Relaxed surfaces of PdGe (Pnma)

Miller indices refer to the conventional cell with roughly a = 5.8 Å, b = 3.5 Å, c = 6.3 Å. A slab's termination, or an adsorbate's site, needn't be the most stable one. Unless it was free, the lattice is the bulk crystal's, which may come from another functional.

A (011) slab (12 Ge and 12 Pd atoms), relaxed in r2SCAN:
24
Lattice="5.7637 0 0 0 7.2161 0 0 0 22.5275" pbc="T T F"
Ge 3.894 0.725 7.272
Ge 4.751 4.333 7.272
Pd 5.737 2.157 8.176
Pd 2.909 5.765 8.176
Pd 2.952 2.89 8.373
Pd 5.694 6.498 8.373
Ge 1.823 0.735 9.066
Ge 1.059 4.343 9.066
Ge 4.656 2.739 10.313
Ge 3.99 6.347 10.313
Pd 0.029 0.619 11.122
Pd 2.853 4.227 11.122
Pd 2.91 1.22 11.406
Pd 5.735 4.829 11.406
Ge 1.108 2.709 12.214
Ge 1.774 6.317 12.214
Ge 4.705 1.104 13.462
Ge 3.941 4.712 13.462
Pd 2.812 2.558 14.155
Pd 0.07 6.166 14.155
Pd 0.027 3.291 14.352
Pd 2.855 6.899 14.352
Ge 1.012 1.114 15.255
Ge 1.869 4.722 15.255

A (011) slab with H added as an adsorbate (12 Ge, 1 H and 12 Pd atoms), relaxed in r2SCAN with the first 14 atoms held:
25
Lattice="5.7637 0 0 0 7.2161 0 0 0 22.5275" pbc="T T F"
Ge 3.894 0.725 6.022
Ge 4.751 4.333 6.022
Pd 5.737 2.157 6.926
Pd 2.909 5.765 6.926
Pd 2.952 2.89 7.123
Pd 5.694 6.498 7.123
Ge 1.823 0.735 7.816
Ge 1.059 4.343 7.816
Ge 4.656 2.739 9.063
Ge 3.99 6.347 9.063
Pd 0.029 0.619 9.872
Pd 2.853 4.227 9.872
Pd 2.91 1.22 10.156
Pd 5.735 4.829 10.156
Ge 1.114 2.721 10.952
Ge 1.778 6.313 10.963
Ge 4.678 1.094 12.241
Ge 3.905 4.698 12.222
Pd 2.785 2.559 12.941
Pd 0.048 6.152 12.875
Pd 0.016 3.282 13.077
Pd 2.844 6.865 13.12
Ge 1.001 1.083 13.968
Ge 1.838 4.717 14.022
H 0.58 1.117 15.455

A (011) slab with H added as an adsorbate (12 Ge, 1 H and 12 Pd atoms), relaxed in r2SCAN with the first 14 atoms held:
25
Lattice="5.7637 0 0 0 7.2161 0 0 0 22.5275" pbc="T T F"
Ge 3.894 0.725 6.022
Ge 4.751 4.333 6.022
Pd 5.737 2.157 6.926
Pd 2.909 5.765 6.926
Pd 2.952 2.89 7.123
Pd 5.694 6.498 7.123
Ge 1.823 0.735 7.816
Ge 1.059 4.343 7.816
Ge 4.656 2.739 9.063
Ge 3.99 6.347 9.063
Pd 0.029 0.619 9.872
Pd 2.853 4.227 9.872
Pd 2.91 1.22 10.156
Pd 5.735 4.829 10.156
Ge 1.115 2.717 11.007
Ge 1.759 6.322 11.007
Ge 3.956 4.679 12.138
Ge 4.733 1.085 12.239
Pd 2.843 2.544 12.912
Pd 0.051 6.153 12.959
Pd 2.879 6.845 13.121
Pd 0.04 3.277 13.171
Ge 1.068 1.089 14.021
H 0.242 4.769 14.172
Ge 2.153 4.658 14.264

A (011) slab with OH added as an adsorbate (12 Ge, 1 H, 1 O and 12 Pd atoms), relaxed in r2SCAN with the first 14 atoms held:
26
Lattice="5.7637 0 0 0 7.2161 0 0 0 22.5275" pbc="T T F"
Ge 3.894 0.725 6.022
Ge 4.751 4.333 6.022
Pd 5.737 2.157 6.926
Pd 2.909 5.765 6.926
Pd 2.952 2.89 7.123
Pd 5.694 6.498 7.123
Ge 1.823 0.735 7.816
Ge 1.059 4.343 7.816
Ge 4.656 2.739 9.063
Ge 3.99 6.347 9.063
Pd 0.029 0.619 9.872
Pd 2.853 4.227 9.872
Pd 2.91 1.22 10.156
Pd 5.735 4.829 10.156
Ge 1.114 2.722 10.949
Ge 1.781 6.311 10.96
Ge 4.666 1.108 12.201
Ge 3.926 4.705 12.22
Pd 2.792 2.57 12.94
Pd 0.059 6.177 12.893
Pd 0.029 3.286 13.082
Pd 2.866 6.868 13.11
Ge 1.028 1.092 13.951
Ge 1.862 4.72 14.012
O 0.657 1.219 15.692
H 0.255 0.416 16.043
